Relaxed structures: Pbcn Mo2C(101) on I4/mmm MoSi2(101)

2 cells of Mo2C(101) on 6 of MoSi2(101), with [1-1-1] along [11-1]; the film is strained by −1.1% and −3.6% in the plane and +2.1% along its normal. The learned potential PET-MAD placed the film on the substrate, for up to three pairs of terminations. DFT then relaxed up to 6 Å on each side of the interface, with the rest of the substrate held and the rest of the film rigid, and the same atoms of each slab alone.

The interface (28 C, 80 Mo and 48 Si atoms), relaxed in r2SCAN+rVV10:
156
Lattice="-3.1979 8.4462 0 -7.9947 -4.2231 0 0 0 38.4" pbc="T T F"
Si -6.395 -1.147 7.577
Si -3.197 -1.147 7.577
Si -7.994 3.076 7.577
Si -4.796 3.076 7.577
Si -1.598 3.076 7.577
Si -3.197 7.3 7.577
Mo -7.993 0.642 8.473
Mo -4.795 0.642 8.473
Mo -1.597 0.642 8.473
Mo -9.592 4.865 8.473
Mo -6.394 4.865 8.473
Mo -3.196 4.865 8.473
Si -7.993 -1.813 9.379
Si -4.795 -1.813 9.379
Si -9.592 2.41 9.379
Si -6.394 2.41 9.379
Si -3.196 2.41 9.379
Si -4.795 6.634 9.379
Si -7.994 -4.218 10.352
Si -9.593 0.005 10.352
Si -6.395 0.005 10.352
Si -3.198 0.005 10.352
Si -7.994 4.228 10.352
Si -4.796 4.228 10.352
Mo -6.396 -2.428 11.374
Mo -7.995 1.795 11.374
Mo -4.797 1.795 11.374
Mo -1.599 1.795 11.374
Mo -6.396 6.018 11.374
Mo -3.198 6.018 11.374
Si -7.995 -0.625 12.345
Si -4.797 -0.625 12.345
Si -1.599 -0.625 12.345
Si -9.594 3.598 12.345
Si -6.396 3.598 12.345
Si -3.198 3.598 12.345
Si -8.004 -3.017 13.32
Si -9.603 1.201 13.307
Si -6.382 1.199 13.312
Si -3.192 1.206 13.332
Si -7.987 5.432 13.329
Si -4.812 5.425 13.324
Mo -6.387 -1.223 14.31
Mo -3.193 -1.213 14.345
Mo -7.978 3.002 14.261
Mo -4.794 3.01 14.339
Mo -1.608 2.997 14.318
Mo -3.234 7.23 14.31
Si -7.965 0.566 15.234
Si -4.761 0.568 15.309
Si -1.593 0.592 15.349
Si -9.622 4.828 15.282
Si -3.242 4.798 15.315
Si -6.401 4.8 15.356
Si -9.583 2.399 16.099
Si -6.393 2.394 16.249
Si -7.957 -1.854 16.298
Si -3.23 2.431 16.347
Si -4.92 6.643 16.344
Si -4.729 -1.831 16.407
Mo -9.522 -0.014 17.124
Mo -8.104 4.115 17.102
Mo -6.357 -0.057 17.196
Mo -3.188 8.403 17.308
Mo -3.139 0.065 17.393
Mo -4.9 4.175 17.381
Si -3.098 5.974 17.802
Si -8.09 1.823 18.017
Si -4.904 1.671 18.241
Si -1.584 2.069 18.34
Si -6.549 -2.52 18.496
Si -6.904 5.139 18.836
Mo -4.527 -1.002 19.532
Mo -4.777 6.428 19.46
Mo -7.18 -0.012 19.642
C -2.582 -0.245 19.653
Mo -1.963 5.079 19.734
C -5.305 4.464 19.757
C -7.985 -1.808 19.861
C -8.126 1.85 19.935
Mo -9.016 3.743 19.912
Mo -0.637 0.528 20.154
Mo -3.308 1.58 20.204
Mo -6.161 2.688 20.196
Mo -6.453 -2.182 21.314
Mo -1.262 3.01 21.418
Mo -4.101 4.248 21.424
Mo -6.821 5.18 21.364
C -10.304 4.348 21.543
C -4.523 -1.42 21.598
C -4.718 2.292 21.617
C -2.136 4.888 21.782
Mo -2.621 -0.597 21.861
Mo -5.485 0.397 21.903
Mo -3.115 6.736 21.886
Mo -8.247 1.519 21.971
Mo -0.411 0.826 23.125
Mo -3.307 1.835 23.142
Mo -6.038 2.959 23.148
Mo -8.896 3.932 23.093
C -6.783 1.065 23.41
C -1.413 2.627 23.444
C -7.027 4.784 23.419
C -4.4 7.414 23.393
Mo -4.682 -1.798 23.68
Mo -7.471 -0.838 23.705
Mo -5.093 5.513 23.714
Mo -2.271 4.508 23.772
Mo -2.573 -0.425 24.901
Mo -5.365 0.708 24.911
Mo -8.169 1.687 24.901
Mo -2.967 7.042 24.911
C -6.055 -1.198 25.195
C -3.428 1.431 25.196
C -9.024 3.543 25.196
C -3.657 5.137 25.195
Mo -6.796 -3.082 25.481
Mo -1.554 2.259 25.49
Mo -4.397 3.252 25.481
Mo -7.151 4.37 25.49
Mo -4.612 -1.626 26.68
Mo -7.344 -0.499 26.686
Mo -2.213 4.709 26.68
Mo -4.946 5.835 26.686
C -8.112 -2.374 26.962
C -2.736 -0.805 26.995
C -8.332 1.306 26.995
C -5.714 3.961 26.962
Mo -0.806 -0.052 27.236
Mo -6.402 2.06 27.236
Mo -3.608 1.047 27.255
Mo -9.204 3.159 27.255
Mo -6.702 -2.718 28.498
Mo -1.47 2.44 28.49
Mo -4.303 3.617 28.498
Mo -7.067 4.552 28.49
C -4.738 -2.005 28.747
C -4.975 1.714 28.749
C -10.572 3.825 28.749
C -2.339 4.33 28.747
Mo -5.696 -0.16 28.987
Mo -3.297 6.174 28.987
Mo -2.86 -1.162 29.081
Mo -8.457 0.949 29.081
Mo -3.371 1.328 30.039
Mo -8.967 3.44 30.039
Mo -0.82 0.24 30.142
Mo -6.417 2.352 30.142
Mo -7.603 -1.407 30.644
C -6.981 0.457 30.575
Mo -5.205 4.927 30.644
C -4.582 6.792 30.575
Mo -4.948 -2.504 30.667
Mo -2.549 3.831 30.667
C -1.561 2.06 30.843
C -7.157 4.171 30.843

The strained slab of Pbcn Mo2C(101) alone (28 C and 56 Mo atoms), relaxed in r2SCAN+rVV10:
84
Lattice="-3.1979 8.4462 0 -7.9947 -4.2231 0 0 0 25.6" pbc="T T F"
C -2.403 -0.178 7.088
C -7.999 1.934 7.088
Mo -4.323 -0.802 7.336
Mo -9.919 1.309 7.336
C -7.832 -1.76 7.425
Mo -7.089 0.078 7.42
C -5.433 4.574 7.425
Mo -4.691 6.412 7.42
Mo -0.621 0.678 7.833
Mo -6.217 2.789 7.833
Mo -3.242 1.562 8.005
Mo -8.838 3.674 8.005
Mo -1.273 3.107 8.927
Mo -6.869 5.218 8.927
Mo -6.444 -2.128 9.005
Mo -4.045 4.207 9.005
C -4.504 -1.36 9.245
C -4.751 2.324 9.243
C -10.348 4.435 9.243
C -2.106 4.975 9.246
Mo -2.598 -0.543 9.463
Mo -5.521 0.458 9.486
Mo -8.194 1.569 9.463
Mo -3.123 6.793 9.486
Mo -3.292 1.918 10.745
Mo -8.888 4.03 10.745
Mo -0.442 0.88 10.766
Mo -6.038 2.992 10.766
C -6.801 1.111 11.026
C -1.4 2.724 10.995
C -6.997 4.835 10.995
C -4.403 7.446 11.026
Mo -4.668 -1.752 11.314
Mo -7.457 -0.803 11.314
Mo -2.27 4.583 11.314
Mo -5.058 5.531 11.314
Mo -2.557 -0.362 12.508
Mo -5.349 0.771 12.519
Mo -8.153 1.75 12.508
Mo -2.951 7.105 12.519
C -6.039 -1.134 12.803
C -3.412 1.494 12.803
C -9.008 3.606 12.803
C -3.64 5.2 12.803
Mo -6.779 -3.019 13.089
Mo -1.538 2.322 13.098
Mo -4.381 3.315 13.089
Mo -7.135 4.433 13.098
Mo -4.596 -1.563 14.288
Mo -7.328 -0.436 14.294
Mo -2.197 4.772 14.288
Mo -4.93 5.898 14.294
C -8.096 -2.31 14.57
C -2.719 -0.742 14.602
C -8.316 1.369 14.602
C -5.698 4.024 14.57
Mo -0.79 0.011 14.844
Mo -6.386 2.123 14.844
Mo -3.592 1.111 14.863
Mo -9.188 3.222 14.863
Mo -6.686 -2.655 16.106
Mo -1.454 2.503 16.098
Mo -4.287 3.68 16.106
Mo -7.051 4.615 16.098
C -4.722 -1.942 16.355
C -4.959 1.777 16.357
C -10.556 3.888 16.357
C -2.323 4.393 16.355
Mo -5.68 -0.097 16.595
Mo -3.281 6.237 16.595
Mo -2.844 -1.099 16.689
Mo -8.441 1.012 16.689
Mo -3.355 1.391 17.647
Mo -8.951 3.503 17.647
Mo -0.804 0.303 17.75
Mo -6.401 2.415 17.75
C -6.965 0.52 18.182
C -4.566 6.855 18.182
Mo -4.931 -2.441 18.274
Mo -7.587 -1.344 18.252
Mo -2.533 3.894 18.274
Mo -5.188 4.99 18.252
C -1.545 2.123 18.45
C -7.141 4.234 18.45

The interface (28 C, 80 Mo and 48 Si atoms), relaxed in r2SCAN+rVV10:
156
Lattice="-3.1979 8.4462 0 -7.9947 -4.2231 0 0 0 38.4" pbc="T T F"
Si -6.395 -1.147 7.417
Si -3.197 -1.147 7.417
Si -7.994 3.076 7.417
Si -4.796 3.076 7.417
Si -1.598 3.076 7.417
Si -3.197 7.3 7.417
Mo -7.993 0.642 8.313
Mo -4.795 0.642 8.313
Mo -1.597 0.642 8.313
Mo -9.592 4.865 8.313
Mo -6.394 4.865 8.313
Mo -3.196 4.865 8.313
Si -7.993 -1.813 9.219
Si -4.795 -1.813 9.219
Si -9.592 2.41 9.219
Si -6.394 2.41 9.219
Si -3.196 2.41 9.219
Si -4.795 6.634 9.219
Si -7.994 -4.218 10.193
Si -9.593 0.005 10.193
Si -6.395 0.005 10.193
Si -3.198 0.005 10.193
Si -7.994 4.228 10.193
Si -4.796 4.228 10.193
Mo -6.396 -2.428 11.214
Mo -7.995 1.795 11.214
Mo -4.797 1.795 11.214
Mo -1.599 1.795 11.214
Mo -6.396 6.018 11.214
Mo -3.198 6.018 11.214
Si -7.995 -0.625 12.184
Si -4.797 -0.625 12.184
Si -1.599 -0.625 12.184
Si -9.594 3.598 12.184
Si -6.396 3.598 12.184
Si -3.198 3.598 12.184
Si -8.004 -3.027 13.179
Si -9.597 1.204 13.164
Si -6.396 1.202 13.156
Si -3.19 1.205 13.175
Si -8.005 5.426 13.159
Si -4.797 5.434 13.162
Mo -6.396 -1.233 14.137
Mo -3.202 -1.214 14.139
Mo -7.988 2.997 14.127
Mo -4.79 3.01 14.164
Mo -1.593 2.999 14.166
Mo -3.195 7.229 14.158
Si -7.972 0.576 15.132
Si -4.822 0.59 15.113
Si -6.423 4.81 15.098
Si -3.197 4.805 15.134
Si -1.604 0.597 15.225
Si -9.591 4.797 15.18
Si -9.534 2.408 16.098
Si -6.384 2.386 16.135
Si -4.854 6.655 16.102
Si -7.937 -1.863 16.159
Si -4.857 -1.83 16.169
Si -3.182 2.395 16.173
Mo -3.309 -0.028 17.042
Mo -7.977 4.149 17.026
Mo -9.523 -0.037 17.059
Mo -6.404 -0.018 17.069
Mo -4.829 4.261 17.055
Mo -3.224 8.399 17.132
Si -3.08 5.918 17.8
Si -6.457 5.912 17.988
Si -4.916 1.621 18.184
Si -7.924 1.876 18.172
Si -8.798 -2.051 18.615
Mo -5.907 -2.663 18.728
Si -1.812 -0.228 18.88
Mo -3.253 3.46 18.998
Mo -6.758 0.079 19.66
Mo -3.933 -1.226 19.945
Mo -4.224 6.144 19.917
Mo -9.487 0.911 19.957
C -7.399 -1.866 20.067
Mo -8.425 3.667 20.11
C -4.805 0.571 20.245
C -10.243 2.781 20.244
C -4.924 4.28 20.156
Mo -2.879 1.379 20.404
Mo -8.003 -3.855 20.485
Mo -5.616 2.462 20.578
Mo -5.961 -2.385 21.638
Mo -8.604 -1.258 21.68
Mo -6.192 5.029 21.684
C -7.102 3.215 21.826
Mo -3.494 3.951 21.752
C -1.41 1.077 21.914
C -4.036 -1.608 21.981
C -9.598 0.562 22.01
Mo -2.101 -0.84 22.25
Mo -7.662 1.297 22.244
Mo -4.894 0.278 22.286
Mo -10.491 2.411 22.256
Mo -7.984 -3.512 23.443
Mo -2.782 1.674 23.423
Mo -5.611 2.83 23.436
Mo -8.372 3.787 23.428
C -6.049 -2.805 23.722
C -6.28 0.911 23.74
C -3.882 7.253 23.741
C -3.666 3.525 23.784
Mo -4.18 -1.987 24.019
Mo -7.031 -0.983 23.997
Mo -4.645 5.362 23.99
Mo -1.786 4.374 24.052
Mo -1.994 -0.529 25.231
Mo -4.839 0.465 25.221
Mo -7.59 1.583 25.231
Mo -10.435 2.577 25.221
C -8.335 -0.302 25.515
C -2.967 1.293 25.516
C -8.564 3.405 25.516
C -5.937 6.033 25.515
Mo -6.223 -3.184 25.81
Mo -1.034 2.019 25.801
Mo -3.824 3.151 25.81
Mo -6.63 4.13 25.801
Mo -4.119 -1.784 26.986
Mo -6.922 -0.622 27.013
Mo -9.715 0.327 26.986
Mo -4.523 5.712 27.013
C -7.567 -2.539 27.311
C -4.972 0.071 27.306
C -5.169 3.796 27.311
C -2.573 6.406 27.306
Mo -3.079 0.879 27.568
Mo -5.904 1.915 27.551
Mo -8.675 2.991 27.568
Mo -3.506 8.25 27.551
Mo -6.103 -2.947 28.843
Mo -8.866 -1.85 28.832
Mo -3.705 3.388 28.843
Mo -6.468 4.485 28.832
C -1.641 0.487 29.056
C -7.237 2.599 29.056
C -4.234 -2.152 29.165
Mo -7.942 0.698 29.245
C -1.836 4.183 29.165
Mo -5.543 7.032 29.245
Mo -5.083 -0.303 29.355
Mo -2.684 6.032 29.355
Mo -3.127 1.294 30.327
Mo -8.723 3.405 30.327
Mo -0.21 -0.016 30.445
Mo -5.806 2.096 30.445
C -6.598 0.274 30.805
C -4.2 6.608 30.805
Mo -7.298 -1.585 30.9
Mo -4.899 4.749 30.9
C -6.362 -3.336 31.008
C -3.963 2.999 31.008

The strained slab of Pbcn Mo2C(101) alone (28 C and 56 Mo atoms), relaxed in r2SCAN+rVV10:
84
Lattice="-3.1979 8.4462 0 -7.9947 -4.2231 0 0 0 25.6" pbc="T T F"
Mo -5.68 -2.53 6.878
Mo -3.281 3.805 6.878
C -4.799 0.904 7.545
C -10.395 3.016 7.546
C -7.388 -1.785 7.713
Mo -3.893 -0.909 7.686
Mo -9.489 1.202 7.686
C -4.99 4.55 7.713
Mo -6.723 0.178 7.776
Mo -4.325 6.512 7.776
Mo -8.007 -3.658 8.333
Mo -3.034 1.742 8.339
Mo -5.608 2.677 8.333
Mo -8.63 3.854 8.339
Mo -8.642 -1.085 9.319
Mo -6.244 5.25 9.319
Mo -5.903 -2.132 9.393
Mo -3.505 4.202 9.393
C -3.996 -1.346 9.681
C -9.593 0.766 9.681
C -1.451 1.278 9.667
C -7.048 3.39 9.667
Mo -2.065 -0.671 9.921
Mo -7.662 1.441 9.921
Mo -4.899 0.512 9.966
Mo -10.495 2.624 9.966
Mo -7.99 -3.306 11.163
Mo -2.782 1.899 11.161
Mo -5.592 3.029 11.163
Mo -8.378 4.01 11.161
C -6.06 -2.579 11.482
C -6.27 1.114 11.457
C -3.662 3.756 11.482
C -3.872 7.448 11.457
Mo -4.173 -1.772 11.736
Mo -7.056 -0.76 11.723
Mo -1.774 4.562 11.736
Mo -4.658 5.575 11.724
Mo -4.832 0.691 12.947
Mo -10.428 2.802 12.947
Mo -1.987 -0.304 12.957
Mo -7.584 1.808 12.957
C -8.329 -0.076 13.241
C -2.961 1.518 13.242
C -8.557 3.63 13.242
C -5.93 6.258 13.241
Mo -6.216 -2.959 13.536
Mo -1.027 2.244 13.527
Mo -3.818 3.376 13.536
Mo -6.624 4.356 13.527
Mo -4.112 -1.559 14.712
Mo -6.915 -0.397 14.739
Mo -9.708 0.553 14.712
Mo -4.516 5.938 14.739
C -7.561 -2.313 15.036
C -4.965 0.297 15.032
C -5.162 4.021 15.036
C -2.566 6.631 15.032
Mo -0.301 0.029 15.277
Mo -3.072 1.105 15.294
Mo -5.897 2.141 15.277
Mo -8.669 3.216 15.294
Mo -6.096 -2.722 16.569
Mo -8.859 -1.624 16.558
Mo -3.698 3.613 16.569
Mo -6.461 4.71 16.558
C -1.634 0.712 16.782
C -7.23 2.824 16.782
C -4.227 -1.926 16.891
C -1.829 4.408 16.891
Mo -2.338 -1.188 16.971
Mo -7.935 0.923 16.971
Mo -5.076 -0.077 17.081
Mo -2.677 6.257 17.081
Mo -3.12 1.519 18.053
Mo -8.716 3.631 18.053
Mo -0.203 0.209 18.171
Mo -5.799 2.321 18.171
C -6.592 0.499 18.531
C -4.193 6.834 18.531
Mo -7.291 -1.36 18.626
Mo -4.893 4.975 18.626
C -6.355 -3.111 18.734
C -3.957 3.224 18.734

The interface (28 C, 80 Mo and 48 Si atoms), relaxed in r2SCAN+rVV10:
156
Lattice="-3.1979 8.4462 0 -7.9947 -4.2231 0 0 0 38.4" pbc="T T F"
Si -6.395 -1.147 7.348
Si -3.197 -1.147 7.348
Si -7.994 3.076 7.348
Si -4.796 3.076 7.348
Si -1.598 3.076 7.348
Si -3.197 7.3 7.348
Mo -7.993 0.642 8.245
Mo -4.795 0.642 8.245
Mo -1.597 0.642 8.245
Mo -9.592 4.865 8.245
Mo -6.394 4.865 8.245
Mo -3.196 4.865 8.245
Si -7.993 -1.813 9.151
Si -4.795 -1.813 9.151
Si -9.592 2.41 9.151
Si -6.394 2.41 9.151
Si -3.196 2.41 9.151
Si -4.795 6.634 9.151
Si -7.994 -4.218 10.124
Si -9.593 0.005 10.124
Si -6.395 0.005 10.124
Si -3.198 0.005 10.124
Si -7.994 4.228 10.124
Si -4.796 4.228 10.124
Mo -6.396 -2.428 11.146
Mo -7.995 1.795 11.146
Mo -4.797 1.795 11.146
Mo -1.599 1.795 11.146
Mo -6.396 6.018 11.146
Mo -3.198 6.018 11.146
Si -7.995 -0.625 12.116
Si -4.797 -0.625 12.116
Si -1.599 -0.625 12.116
Si -9.594 3.598 12.116
Si -6.396 3.598 12.116
Si -3.198 3.598 12.116
Si -8.003 -3.017 13.084
Si -9.6 1.198 13.087
Si -6.388 1.201 13.091
Si -3.199 1.2 13.098
Si -8.003 5.431 13.084
Si -4.789 5.429 13.079
Mo -8.006 2.99 14.043
Mo -6.399 -1.212 14.066
Mo -3.199 -1.203 14.101
Mo -4.786 2.992 14.102
Mo -1.619 3.001 14.124
Mo -3.208 7.23 14.097
Si -6.359 4.803 15.009
Si -8 0.577 15.073
Si -4.755 0.58 15.137
Si -1.594 0.586 15.119
Si -9.62 4.815 15.057
Si -3.226 4.787 15.099
Si -7.961 -1.802 16.012
Si -4.872 -1.811 16.038
Si -9.588 2.372 16.002
Si -6.408 2.354 15.993
Si -4.832 6.665 16.04
Si -3.199 2.393 16.135
Mo -7.972 4.137 16.81
Mo -6.39 -0.034 16.987
Mo -11.16 4.194 17.032
Mo -4.799 4.171 17.011
Mo -9.548 -0.013 17.109
Mo -3.201 -0.05 17.215
Si -6.51 5.859 17.757
Si -3.309 5.983 17.807
Si -1.366 1.722 17.949
Si -6.714 -2.175 18.2
Si -8.304 2.005 18.152
Si -5.705 1.928 18.383
Mo -3.35 2.702 19.022
C -3.925 0.775 19.235
C -1.309 3.258 19.155
Mo -8.541 4.583 19.188
C -9.453 2.839 19.545
Mo -4.682 -1.066 19.607
Mo -7.471 -0.004 19.57
C -6.779 5.58 19.59
Mo -4.95 6.415 19.706
Mo -2.144 5.162 19.833
Mo -2.411 0.367 20.771
Mo -5.191 1.469 20.878
Mo -7.914 2.39 20.922
Mo -10.729 3.571 20.916
C -5.987 -0.402 21.09
C -0.545 1.149 21.092
C -6.121 3.304 21.186
C -3.545 5.908 21.172
Mo -6.664 -2.305 21.422
Mo -1.429 3.004 21.356
Mo -4.202 3.982 21.425
Mo -6.959 5.143 21.526
Mo -4.489 -0.736 22.588
Mo -7.306 0.174 22.631
Mo -4.887 6.548 22.646
Mo -10.088 1.35 22.701
C -5.209 -2.648 22.908
C -2.558 -0.031 22.865
C -2.77 3.65 22.895
C -8.148 2.063 22.95
Mo -0.696 0.815 23.2
Mo -3.531 1.781 23.216
Mo -6.295 2.894 23.25
Mo -9.153 3.908 23.185
Mo -6.491 -1.984 24.411
Mo -1.348 3.224 24.404
Mo -4.09 4.354 24.415
Mo -6.944 5.359 24.43
C -7.461 -0.17 24.706
C -4.834 2.458 24.705
C -10.43 4.57 24.705
C -5.062 6.164 24.706
Mo -2.721 -0.424 25
Mo -5.527 0.556 24.991
Mo -8.317 1.688 25
Mo -3.129 6.89 24.991
Mo -0.606 0.983 26.185
Mo -3.399 2.121 26.194
Mo -6.203 3.094 26.185
Mo -8.995 4.232 26.194
C -4.071 0.208 26.478
C -9.667 2.319 26.478
C -1.461 2.847 26.467
C -7.058 4.958 26.467
Mo -4.832 -1.666 26.774
Mo -7.583 -0.563 26.787
Mo -2.434 4.669 26.774
Mo -5.185 5.771 26.787
Mo -2.637 -0.237 27.983
Mo -5.342 0.88 28.001
Mo -8.234 1.875 27.983
Mo -2.944 7.214 28.001
C -0.731 0.596 28.245
C -6.328 2.707 28.245
C -6.162 -0.984 28.289
C -3.763 5.35 28.289
Mo -1.676 2.438 28.533
Mo -7.272 4.55 28.533
Mo -6.765 -2.917 28.565
Mo -4.366 3.418 28.565
Mo -4.617 -1.381 29.632
Mo -2.218 4.954 29.632
Mo -7.601 -0.297 29.679
Mo -5.202 6.038 29.679
Mo -0.943 0.256 30.236
Mo -3.795 1.246 30.183
Mo -6.539 2.367 30.236
C -3.063 3.158 30.204
Mo -9.391 3.357 30.183
C -8.659 5.269 30.204
C -2.781 -0.576 30.252
C -8.378 1.536 30.252
Mo -1.332 2.621 31.083
Mo -6.929 4.732 31.083

The strained slab of Pbcn Mo2C(101) alone (28 C and 56 Mo atoms), relaxed in r2SCAN+rVV10:
84
Lattice="-3.1979 8.4462 0 -7.9947 -4.2231 0 0 0 25.6" pbc="T T F"
C -9.314 -0.663 6.794
C -6.915 5.672 6.795
Mo -3.149 2.799 7.045
Mo -8.746 4.91 7.045
C -3.903 0.934 7.056
C -9.499 3.046 7.056
Mo -4.571 -0.918 7.429
Mo -2.172 5.417 7.429
Mo -7.592 0.035 7.55
Mo -5.194 6.37 7.55
Mo -2.411 0.417 8.517
Mo -8.008 2.529 8.517
Mo -5.225 1.537 8.589
Mo -10.821 3.648 8.589
C -5.948 -0.369 8.81
C -0.558 1.238 8.751
C -6.155 3.35 8.751
C -3.55 5.965 8.81
Mo -6.64 -2.275 9.036
Mo -1.436 3.083 8.959
Mo -4.242 4.06 9.036
Mo -7.033 5.195 8.959
Mo -4.518 -0.726 10.322
Mo -7.27 0.295 10.314
Mo -10.114 1.386 10.322
Mo -4.872 6.63 10.313
C -5.211 -2.639 10.544
C -2.812 3.696 10.544
C -2.584 0.036 10.571
C -8.18 2.148 10.571
Mo -3.596 1.845 10.845
Mo -9.192 3.957 10.845
Mo -0.72 0.872 10.876
Mo -6.316 2.983 10.876
Mo -6.496 -1.932 12.087
Mo -1.353 3.281 12.053
Mo -4.097 4.403 12.087
Mo -6.949 5.393 12.053
C -7.25 -3.819 12.358
C -7.478 -0.113 12.359
C -4.851 2.515 12.358
C -5.08 6.222 12.359
Mo -5.545 0.613 12.644
Mo -3.146 6.947 12.644
Mo -2.739 -0.367 12.653
Mo -8.335 1.745 12.653
Mo -0.624 1.04 13.838
Mo -3.417 2.178 13.847
Mo -6.22 3.152 13.838
Mo -9.013 4.289 13.847
C -4.088 0.265 14.132
C -9.685 2.376 14.132
C -1.479 2.904 14.121
C -7.075 5.016 14.121
Mo -4.85 -1.609 14.427
Mo -7.601 -0.506 14.44
Mo -2.451 4.726 14.427
Mo -5.202 5.828 14.44
Mo -2.655 -0.18 15.637
Mo -8.251 1.932 15.637
Mo -5.36 0.937 15.655
Mo -2.961 7.271 15.655
C -6.179 -0.927 15.943
C -0.749 0.653 15.898
C -6.345 2.765 15.898
C -3.781 5.408 15.943
Mo -6.782 -2.86 16.218
Mo -1.693 2.495 16.186
Mo -4.384 3.475 16.218
Mo -7.29 4.607 16.186
Mo -4.634 -1.323 17.285
Mo -7.618 -0.239 17.332
Mo -2.236 5.011 17.285
Mo -5.22 6.095 17.332
Mo -3.813 1.303 17.836
Mo -9.409 3.414 17.836
C -2.799 -0.518 17.905
Mo -0.96 0.313 17.889
C -8.395 1.593 17.905
Mo -6.556 2.425 17.889
C -3.08 3.215 17.858
C -8.677 5.326 17.858
Mo -1.35 2.678 18.737
Mo -6.946 4.79 18.737
